Relaxed surfaces of CaMn2F6 (P-31m)

Miller indices refer to the conventional cell with roughly a = 5.4 Å, c = 4.9 Å. A slab's termination, or an adsorbate's site, needn't be the most stable one. Unless it was free, the lattice is the bulk crystal's, which may come from another functional.

A (10-11) slab (4 Ca, 24 F and 8 Mn atoms, net moment 40 μB), relaxed in r2SCAN:
36
Lattice="5.4818 0 0 2.7409 6.7531 0 0 0 27.7677" pbc="T T F"
F 7.083 6.235 7.595
F 3.723 2.397 7.961
Mn 2.851 0.637 8.288
F 4.584 5.474 8.529
F 0.963 1.332 8.804
Ca 5.436 3.395 8.881
Mn 2.756 6.174 9.26
F 1.879 4.265 9.737
F 3.748 0.305 10.163
F 4.541 3.196 10.911
F 3.619 5.919 11.208
Mn 2.734 4.047 11.642
F 1.786 2.158 11.923
Ca 2.735 0.093 12.174
F 6.413 4.783 12.454
Mn 5.483 2.911 12.778
F 4.612 1.007 13.107
F 3.673 3.727 13.514
F 4.55 6.598 14.254
F 6.352 2.565 14.661
Mn 5.481 0.661 14.99
F 7.291 5.542 15.313
Ca 2.747 3.479 15.594
F 3.695 1.414 15.845
Mn 5.489 6.278 16.126
F 4.604 4.406 16.56
F 0.941 0.376 16.857
F 1.734 3.268 17.604
F 6.343 6.06 18.03
Mn 5.467 4.152 18.508
Ca 5.528 0.177 18.887
F 4.519 2.241 18.964
F 3.639 4.851 19.239
Mn 2.631 2.936 19.48
F 1.759 1.175 19.807
F 6.622 4.09 20.172

A (2-1-12) slab (6 Ca, 36 F and 12 Mn atoms, net moment 60 μB), relaxed in r2SCAN:
54
Lattice="7.2881 0 0 0 9.4948 0 0 0 26.8529" pbc="T T F"
F 6.465 0 7.668
F 1.566 1.529 8.635
F 1.566 7.966 8.635
Mn 6.889 1.51 8.938
Mn 6.889 7.985 8.938
Ca 3.113 0 9.006
F 4.749 1.616 9.216
F 4.749 7.879 9.216
F 4.086 4.747 9.441
F 6.791 3.261 10.067
F 6.791 6.234 10.067
F 6.888 0 10.417
Mn 4.674 3.185 10.596
Mn 4.674 6.309 10.596
Ca 1.112 4.747 10.717
F 2.573 3.09 11.114
F 2.573 6.405 11.114
F 2.653 0 11.189
F 4.78 1.679 12.122
F 4.882 4.747 12.058
F 4.78 7.815 12.122
Ca 6.277 0 12.591
Mn 2.708 1.592 12.562
Mn 2.708 7.903 12.562
F 0.595 1.618 12.859
F 0.516 4.747 12.875
F 0.595 7.877 12.859
F 2.794 0 13.978
F 2.715 3.13 13.994
F 2.715 6.365 13.994
Mn 0.602 3.156 14.29
Ca 4.321 4.747 14.262
Mn 0.602 6.339 14.29
F 5.819 3.068 14.731
F 5.819 6.427 14.731
F 5.717 0 14.795
F 0.737 1.658 15.739
F 0.657 4.747 15.664
F 0.737 7.837 15.739
Ca 2.198 0 16.135
Mn 5.924 1.562 16.257
Mn 5.924 7.933 16.257
F 3.71 4.747 16.436
F 3.808 1.486 16.786
F 3.808 8.009 16.786
F 6.512 0 17.412
F 5.849 3.131 17.637
F 5.849 6.364 17.637
Ca 0.197 4.747 17.847
Mn 3.709 3.237 17.915
Mn 3.709 6.257 17.915
F 1.744 3.219 18.218
F 1.744 6.276 18.218
F 4.133 4.747 19.185

A (11-20) slab (4 Ca, 24 F and 8 Mn atoms, net moment 40 μB), relaxed in r2SCAN:
36
Lattice="4.8028 0 0 0 9.4948 0 0 0 25.1219" pbc="T T F"
F 1.633 0 7.423
F 1.233 3.119 7.667
F 1.233 6.376 7.667
Mn 2.284 1.602 8.421
Mn 2.284 7.893 8.421
Ca 0.094 4.747 8.569
F 3.486 0 9.28
F 3.488 3.092 9.336
F 3.488 6.402 9.336
F 1.287 1.619 10.279
F 1.287 7.876 10.279
F 1.314 4.747 10.416
Ca 4.765 0 11.176
Mn 2.448 3.149 11.188
Mn 2.448 6.346 11.188
F 3.554 4.747 12.03
F 3.504 1.622 12.148
F 3.504 7.872 12.148
F 1.298 3.125 12.974
F 1.298 6.37 12.974
F 1.249 0 13.092
Mn 2.354 1.599 13.934
Ca 0.038 4.747 13.945
Mn 2.354 7.896 13.934
F 3.489 0 14.706
F 3.515 3.128 14.843
F 3.515 6.367 14.843
F 1.314 1.655 15.786
F 1.317 4.747 15.842
F 1.314 7.84 15.786
Ca 4.709 0 16.553
Mn 2.518 3.145 16.701
Mn 2.518 6.349 16.701
F 3.569 1.629 17.455
F 3.569 7.866 17.455
F 3.17 4.747 17.699

A (11-22) slab (6 Ca, 36 F and 12 Mn atoms, net moment 60 μB), relaxed in r2SCAN:
54
Lattice="7.2881 0 0 0 9.4948 0 0 0 24.5812" pbc="T T F"
F 5.767 0 7.294
F 1.201 0 7.617
F 5.121 2.487 7.573
F 5.121 7.007 7.573
Ca 3.536 0 7.912
Mn 6.975 1.598 7.872
Mn 6.975 7.897 7.872
F 0.918 3.078 8.027
F 0.918 6.417 8.027
F 3.393 4.747 9.262
F 3.279 1.546 9.413
F 3.279 7.949 9.413
Mn 4.744 3.14 9.474
Ca 1.121 4.747 9.474
Mn 4.744 6.355 9.474
F 6.105 4.747 9.648
F 6.204 1.536 9.828
F 6.204 7.959 9.828
F 1.298 0 11.13
F 1.269 3.131 11.154
F 1.269 6.364 11.154
Mn 2.689 1.582 11.432
Mn 2.689 7.913 11.432
Ca 6.33 0 11.502
F 4.156 3.102 11.517
F 4.156 6.393 11.517
F 4.063 0 11.726
F 6.535 4.747 12.855
F 6.442 1.646 13.064
Mn 0.621 3.165 13.149
Ca 4.269 4.747 13.08
Mn 0.621 6.329 13.149
F 6.442 7.849 13.064
F 2.041 1.617 13.427
F 2.041 7.878 13.427
F 2.012 4.747 13.451
F 4.394 3.211 14.753
F 4.394 6.284 14.753
F 4.493 0 14.934
Ca 2.189 0 15.108
Mn 5.854 1.608 15.108
Mn 5.854 7.887 15.108
F 0.031 3.201 15.168
F 0.031 6.293 15.168
F 7.205 0 15.319
F 2.392 1.669 16.554
F 2.392 7.826 16.554
Mn 3.624 3.149 16.709
Ca 7.063 4.747 16.669
Mn 3.624 6.345 16.709
F 5.477 2.26 17.008
F 2.109 4.747 16.965
F 5.477 7.235 17.008
F 4.831 4.747 17.287
